Relaxed surfaces of MnNiSn (F-43m)

Miller indices refer to the conventional cell with roughly a = 5.9 Å. A slab's termination, or an adsorbate's site, needn't be the most stable one. Unless it was free, the lattice is the bulk crystal's, which may come from another functional.

A (111) slab (4 Mn, 4 Ni and 4 Sn atoms, net moment 15.4 μB), relaxed in r2SCAN with the first 6 atoms held:
12
Lattice="4.1701 0 0 -2.0851 3.6114 0 0 0 26.1971" pbc="T T F"
Sn 2.085 1.204 10.545
Ni 0 0 11.396
Mn 0 2.408 12.247
Sn 0 0 13.95
Ni 0 2.408 14.801
Mn 2.085 1.204 15.652
Sn 0 2.408 7.313
Ni 2.085 1.204 7.999
Mn 0 0 8.856
Sn 0 2.408 17.371
Ni 2.085 1.204 18.141
Mn 0 0 18.825

A (311) slab (6 Mn, 6 Ni and 6 Sn atoms, net moment 23.7 μB), relaxed in r2SCAN with the first 8 atoms held:
18
Lattice="4.1701 0 0 -2.0851 6.9154 0 0 0 24.5043" pbc="T T F"
Mn 0 3.772 10.252
Ni 0 1.257 10.696
Sn 2.085 5.658 11.141
Mn 2.085 0.629 12.03
Ni 0 5.029 12.474
Sn 0 2.515 12.919
Mn 2.085 4.401 13.808
Ni 2.085 1.886 14.253
Ni 2.086 0.653 7.258
Sn 0 5.132 7.701
Mn 0 0.074 8.496
Ni 2.085 4.437 8.875
Sn 2.085 1.952 9.392
Sn 0 6.322 14.732
Mn 0 3.736 15.452
Mn 0 1.044 15.65
Ni 2.084 5.263 15.949
Sn 2.084 2.736 16.824

A (110) slab (5 Mn, 5 Ni and 5 Sn atoms, net moment 20.2 μB), relaxed in r2SCAN:
15
Lattice="4.1701 0 0 0 5.8974 0 0 0 22.6202" pbc="T T F"
Sn 0 2.921 7.126
Ni 2.085 1.529 7.225
Mn 0 0.07 7.264
Ni 0 4.397 9.183
Mn 2.085 2.927 9.25
Sn 2.085 5.875 9.264
Ni 2.085 1.459 11.31
Sn 0 2.938 11.31
Mn 0 5.867 11.31
Mn 2.085 2.927 13.37
Ni 0 4.397 13.437
Sn 2.085 5.875 13.356
Mn 0 0.07 15.356
Ni 2.085 1.529 15.396
Sn 0 2.921 15.494

A (210) slab (16 Mn, 16 Ni and 16 Sn atoms, net moment 63.9 μB), relaxed in r2SCAN:
48
Lattice="5.8974 0 0 0 13.1871 0 0 0 24.8296" pbc="T T F"
Sn 0.828 7.08 7.612
Ni 1.42 4.717 7.895
Ni 4.271 11.351 8.03
Sn 0.067 2.652 8.28
Sn 2.915 9.209 8.416
Mn 2.877 2.837 8.518
Mn 5.765 9.444 8.627
Mn 4.347 0.593 8.85
Ni 1.66 0.703 9.075
Ni 4.571 7.313 9.056
Mn 0.042 5.24 9.804
Sn 3.051 5.376 9.773
Sn 0.148 11.917 9.804
Mn 2.939 11.764 9.911
Ni 4.463 3.263 10.35
Ni 1.486 9.87 10.468
Mn 0.112 1.372 11.062
Sn 0.055 7.886 11.147
Mn 3.009 7.946 11.068
Sn 2.987 1.338 11.183
Ni 1.534 5.926 11.741
Ni 4.469 12.541 11.717
Sn 0.029 3.963 12.365
Mn 2.983 3.968 12.384
Mn 0.034 10.538 12.446
Sn 2.978 10.543 12.465
Ni 1.52 1.965 13.113
Ni 4.482 8.58 13.089
Sn 0.038 13.168 13.647
Sn 3.004 6.62 13.683
Mn 0.061 6.56 13.761
Mn 3.06 13.134 13.767
Ni 4.435 4.636 14.362
Ni 1.515 11.243 14.48
Mn 5.887 2.742 14.919
Sn 3.096 2.589 15.026
Mn 2.991 9.266 15.025
Sn 0.102 9.13 15.057
Ni 4.608 0.616 15.754
Ni 1.623 7.193 15.774
Mn 1.398 0.725 15.979
Mn 2.816 5.062 16.202
Mn 5.826 11.669 16.312
Sn 5.864 5.297 16.414
Sn 3.016 11.853 16.55
Ni 1.322 3.155 16.799
Ni 4.369 9.788 16.934
Sn 3.777 7.425 17.218

A (331) slab (8 Mn, 8 Ni and 8 Sn atoms, net moment 32.1 μB), relaxed in r2SCAN with the first 10 atoms held:
24
Lattice="4.1701 0 0 2.0851 9.0886 0 0 0 24.4272" pbc="T T F"
Ni 2.085 8.132 10.184
Mn 4.17 6.697 10.522
Sn 4.17 3.827 11.199
Ni 2.085 2.392 11.537
Mn 4.17 0.957 11.875
Sn 2.085 7.175 12.552
Ni 4.17 5.74 12.89
Mn 2.085 4.305 13.228
Sn 2.085 1.435 13.905
Ni 0 0 14.243
Sn 4.17 2.822 7.219
Ni 2.085 1.48 7.552
Mn 4.17 0.06 7.929
Sn 2.085 6.172 8.581
Ni 4.17 4.781 8.811
Mn 2.085 3.345 9.173
Sn 2.085 0.476 9.887
Mn 4.17 7.659 14.555
Sn 4.17 4.806 15.282
Ni 2.085 3.405 15.542
Mn 4.17 1.984 15.782
Sn 2.085 8.251 16.638
Ni 4.17 6.851 16.857
Mn 2.085 5.472 17.045
